Relaxed point defects in Zr17N32Li28 (Cm)

Each is one defect in a periodic cell, named by the atoms that it adds and removes. Nearby atoms may have rearranged, and its site needn't be the most stable one. Unless it was free, the lattice is the bulk crystal's, which may come from another functional.

One N vacancy (Li28N31Zr17), relaxed in r2SCAN:
76
Lattice="-5.6885 -6.5693 0.0005 -11.3771 0 0.001 -11.3761 -13.1385 -10.8596" pbc="T T T"
Zr -18.904 -16.465 -10.752
Zr -21.819 -14.829 -10.765
Zr -16.156 -14.755 -10.846
Zr -13.255 -13.109 -10.761
Zr -21.728 -18.072 -10.745
Zr -16.075 -18.035 -10.736
Zr -24.688 -16.272 -10.627
Zr -19.073 -13.227 -10.599
N -22.748 -13.138 -9.709
N -19.979 -18.103 -9.611
N -25.549 -17.989 -9.611
N -22.725 -16.477 -9.632
N -17.027 -16.384 -9.608
N -19.882 -14.862 -9.573
N -14.279 -14.745 -9.595
N -17.106 -13.122 -9.588
Li -20.838 -16.472 -8.668
Li -15.214 -16.331 -8.656
Li -17.969 -14.841 -8.668
Li -15.223 -13.165 -8.694
Li -17.99 -11.466 -8.722
Zr -22.748 -13.139 -7.668
Li -14.021 -14.746 -7.557
Li -19.992 -11.625 -7.557
Li -14.03 -11.54 -7.566
Li -11.468 -10.049 -7.565
Li -17.149 -9.687 -7.575
Li -19.993 -14.639 -7.54
Li -17.111 -13.128 -7.483
N -20.973 -13.137 -6.574
N -15.144 -13.138 -6.595
N -12.268 -11.585 -6.569
N -18.028 -11.498 -6.607
N -9.466 -9.869 -6.577
N -15.15 -9.84 -6.583
N -12.34 -8.208 -6.602
N -17.954 -8.129 -6.573
Zr -16.1 -11.48 -5.462
Zr -10.415 -8.227 -5.45
Zr -18.977 -9.883 -5.396
Zr -13.289 -9.825 -5.389
Zr -13.217 -6.571 -5.348
Zr -10.408 -11.463 -5.209
Zr -16.1 -8.244 -5.212
Zr -7.635 -6.568 -5.226
N -11.411 -6.572 -4.178
N -19.89 -11.481 -4.128
N -14.235 -11.498 -4.144
N -17.068 -9.852 -4.144
N -11.378 -9.854 -4.141
N -14.205 -8.228 -4.134
N -8.548 -8.205 -4.143
N -17.06 -6.571 -4.055
Li -12.296 -4.908 -3.365
Li -12.318 -8.241 -3.288
Li -9.572 -6.561 -3.269
Li -15.148 -9.915 -3.246
Li -9.448 -9.787 -3.244
Li -18.043 -8.22 -3.232
Li -15.107 -6.575 -3.201
Li -6.659 -4.912 -3.227
Li -14.201 -8.231 -1.962
Li -8.525 -8.183 -1.987
Li -17.038 -6.561 -1.971
Li -11.44 -6.619 -2.023
Li -8.549 -4.95 -2
Li -14.241 -4.897 -1.969
Li -5.675 -3.305 -2.005
Li -11.354 -3.216 -2.021
N -9.509 -6.558 -1.166
N -15.133 -6.568 -1.089
N -6.63 -4.93 -1.126
N -9.496 -3.305 -1.143
N -3.776 -3.262 -1.133
N -6.658 -1.66 -1.128
N -12.32 -1.639 -1.114
